Relaxed structures: P63mc PbI2(0001) [4H polytype] on Fd-3m Ge(110)

5 cells of PbI2(0001) on 4 of Ge(110), with [1-100] along [1-10]; the film is strained by +1.1% and −0.9% in the plane and −0.1% along its normal. The learned potential PET-MAD placed the film on the substrate, for up to three pairs of terminations. DFT then relaxed up to 6 Å on each side of the interface, with the rest of the substrate held and the rest of the film rigid, and the same atoms of each slab alone.

The interface (88 Ge, 8 H, 40 I and 20 Pb atoms), relaxed in r2SCAN+rVV10:
156
Lattice="-8.0016 0 0 -4.0008 -11.316 0 0 0 64" pbc="T T F"
H -7.991 -9.374 7.255
H -3.99 -9.374 7.255
H -10.001 -6.181 7.252
H -6 -6.181 7.252
H -7.991 -3.716 7.255
H -3.99 -3.716 7.255
H -6 -0.522 7.252
H -1.999 -0.522 7.252
Ge -7.998 -8.464 8.497
Ge -3.997 -8.464 8.497
Ge -9.998 -7.087 8.497
Ge -5.997 -7.087 8.497
Ge -7.998 -2.807 8.497
Ge -3.997 -2.807 8.497
Ge -5.997 -1.429 8.497
Ge -1.997 -1.429 8.497
Ge -9.998 -11.315 10.469
Ge -5.998 -11.315 10.469
Ge -7.998 -9.898 10.468
Ge -3.997 -9.898 10.468
Ge -9.998 -5.657 10.469
Ge -5.998 -5.657 10.469
Ge -7.998 -4.24 10.468
Ge -3.997 -4.24 10.468
Ge -8 -8.487 12.471
Ge -3.999 -8.487 12.471
Ge -9.999 -7.07 12.471
Ge -5.999 -7.07 12.471
Ge -8 -2.829 12.471
Ge -3.999 -2.829 12.471
Ge -5.999 -1.412 12.471
Ge -1.998 -1.412 12.471
Ge -8.002 -9.902 14.472
Ge -4.001 -9.902 14.472
Ge -6.001 -5.658 14.472
Ge -2 -5.658 14.472
Ge -8.002 -4.244 14.472
Ge -4.001 -4.244 14.472
Ge -6.001 0 14.472
Ge -2 0 14.472
Ge -8.002 -8.487 16.472
Ge -4.001 -8.487 16.472
Ge -10.002 -7.073 16.472
Ge -6.001 -7.073 16.472
Ge -8.002 -2.829 16.472
Ge -4.001 -2.829 16.472
Ge -6.001 -1.414 16.472
Ge -2 -1.414 16.472
Ge -8.002 -9.902 18.473
Ge -4.001 -9.902 18.473
Ge -6.001 -5.658 18.473
Ge -2 -5.658 18.473
Ge -8.002 -4.244 18.473
Ge -4.001 -4.244 18.473
Ge -6.001 0 18.473
Ge -2 0 18.473
Ge -8.002 -8.487 20.473
Ge -4.001 -8.487 20.473
Ge -10.002 -7.073 20.473
Ge -6.001 -7.073 20.473
Ge -8.002 -2.829 20.473
Ge -4.001 -2.829 20.473
Ge -6.001 -1.414 20.473
Ge -2 -1.414 20.473
Ge -8.002 -9.902 22.473
Ge -4.001 -9.902 22.473
Ge -6.001 -5.658 22.473
Ge -2 -5.658 22.473
Ge -8.002 -4.244 22.473
Ge -4.001 -4.244 22.473
Ge -6.001 0 22.473
Ge -2 0 22.473
Ge -8.002 -8.489 24.476
Ge -4.002 -8.478 24.47
Ge -9.998 -7.061 24.491
Ge -6.006 -7.06 24.492
Ge -8.002 -2.825 24.472
Ge -4.001 -2.826 24.477
Ge -6.002 -1.401 24.493
Ge -2 -1.4 24.494
Ge -8.003 -9.923 26.502
Ge -4.002 -9.913 26.491
Ge -9.994 -5.702 26.536
Ge -6.012 -5.7 26.538
Ge -4.001 -4.282 26.489
Ge -8.004 -4.248 26.503
Ge -6.008 -0.037 26.535
Ge -1.997 -0.038 26.538
Ge -4.001 -8.056 28.047
Ge -4 -2.417 28.032
Ge -8.003 -8.06 28.057
Ge -8.002 -2.387 28.062
Ge -10.001 -6.815 28.808
Ge -6.004 -6.816 28.807
Ge -5.982 -1.161 28.799
Ge -2.019 -1.162 28.802
I -8.068 -9.557 31.702
I -8.037 -4.976 31.762
I -4.025 -2.876 31.776
I -3.979 -7.367 31.918
I -7.976 -0.456 31.88
Pb -6.692 -7.306 33.621
Pb -2.673 -0.505 33.596
Pb -2.629 -5.044 33.709
Pb -6.656 -2.794 33.69
Pb -10.621 -9.586 33.781
I -5.366 -9.577 35.514
I -5.327 -5.085 35.536
I -1.319 -2.722 35.53
I -9.263 -7.277 35.598
I -5.254 -0.568 35.583
I -7.933 -9.573 38.855
I -3.932 -7.31 38.855
I -7.933 -5.047 38.855
I -3.932 -2.784 38.855
I -7.933 -0.521 38.855
Pb -5.288 -9.572 40.731
Pb -9.289 -7.309 40.731
Pb -5.288 -5.046 40.731
Pb -1.288 -2.783 40.731
Pb -5.288 -0.519 40.731
I -10.64 -9.572 42.61
I -6.639 -7.309 42.61
I -2.638 -5.046 42.61
I -6.639 -2.783 42.61
I -2.638 -0.519 42.61
I -7.975 -9.573 45.907
I -3.974 -7.31 45.907
I -7.975 -5.047 45.907
I -3.974 -2.784 45.907
I -7.975 -0.521 45.907
Pb -10.627 -9.572 47.788
Pb -6.626 -7.309 47.788
Pb -2.625 -5.045 47.788
Pb -6.626 -2.782 47.788
Pb -2.625 -0.519 47.788
I -5.281 -9.573 49.669
I -9.282 -7.31 49.669
I -5.281 -5.046 49.669
I -1.28 -2.783 49.669
I -5.281 -0.52 49.669
I -7.914 -9.576 52.993
I -3.913 -7.313 52.993
I -7.914 -5.05 52.993
I -3.913 -2.786 52.993
I -7.914 -0.523 52.993
Pb -5.268 -9.575 54.87
Pb -9.268 -7.312 54.87
Pb -5.267 -5.049 54.87
Pb -1.267 -2.786 54.87
Pb -5.267 -0.522 54.87
I -10.622 -9.576 56.751
I -6.621 -7.312 56.751
I -2.62 -5.049 56.751
I -6.621 -2.786 56.751
I -2.62 -0.523 56.751

The strained slab of P63mc PbI2(0001) [4H polytype] alone (40 I and 20 Pb atoms), relaxed in r2SCAN+rVV10:
60
Lattice="-8.0016 0 0 -4.0008 -11.316 0 0 0 38.4" pbc="T T F"
I -8.01 -9.578 6.709
I -4.009 -7.315 6.709
I -8.01 -5.051 6.709
I -4.009 -2.788 6.709
I -8.01 -0.525 6.709
Pb -10.655 -9.577 8.593
Pb -6.654 -7.314 8.593
Pb -2.653 -5.05 8.593
Pb -6.654 -2.787 8.593
Pb -2.653 -0.524 8.593
I -5.301 -9.576 10.47
I -9.301 -7.313 10.47
I -5.301 -5.05 10.47
I -1.3 -2.787 10.47
I -5.301 -0.524 10.47
I -7.933 -9.576 13.795
I -3.932 -7.313 13.795
I -7.933 -5.05 13.795
I -3.932 -2.787 13.795
I -7.933 -0.524 13.795
Pb -5.289 -9.575 15.67
Pb -9.29 -7.312 15.67
Pb -5.289 -5.049 15.67
Pb -1.288 -2.785 15.67
Pb -5.289 -0.522 15.67
I -10.64 -9.575 17.55
I -6.64 -7.312 17.55
I -2.639 -5.049 17.55
I -6.64 -2.785 17.55
I -2.639 -0.522 17.55
I -7.976 -9.576 20.846
I -3.975 -7.313 20.846
I -7.976 -5.05 20.846
I -3.975 -2.787 20.846
I -7.976 -0.524 20.846
Pb -10.627 -9.575 22.727
Pb -6.626 -7.312 22.727
Pb -2.625 -5.048 22.727
Pb -6.626 -2.785 22.727
Pb -2.625 -0.522 22.727
I -5.281 -9.576 24.609
I -9.282 -7.313 24.609
I -5.281 -5.05 24.609
I -1.281 -2.786 24.609
I -5.281 -0.523 24.609
I -7.915 -9.579 27.933
I -3.914 -7.316 27.933
I -7.915 -5.053 27.933
I -3.914 -2.789 27.933
I -7.915 -0.526 27.933
Pb -5.268 -9.578 29.809
Pb -9.269 -7.315 29.809
Pb -5.268 -5.052 29.809
Pb -1.267 -2.789 29.809
Pb -5.268 -0.525 29.809
I -10.623 -9.579 31.691
I -6.622 -7.316 31.691
I -2.621 -5.052 31.691
I -6.622 -2.789 31.691
I -2.621 -0.526 31.691
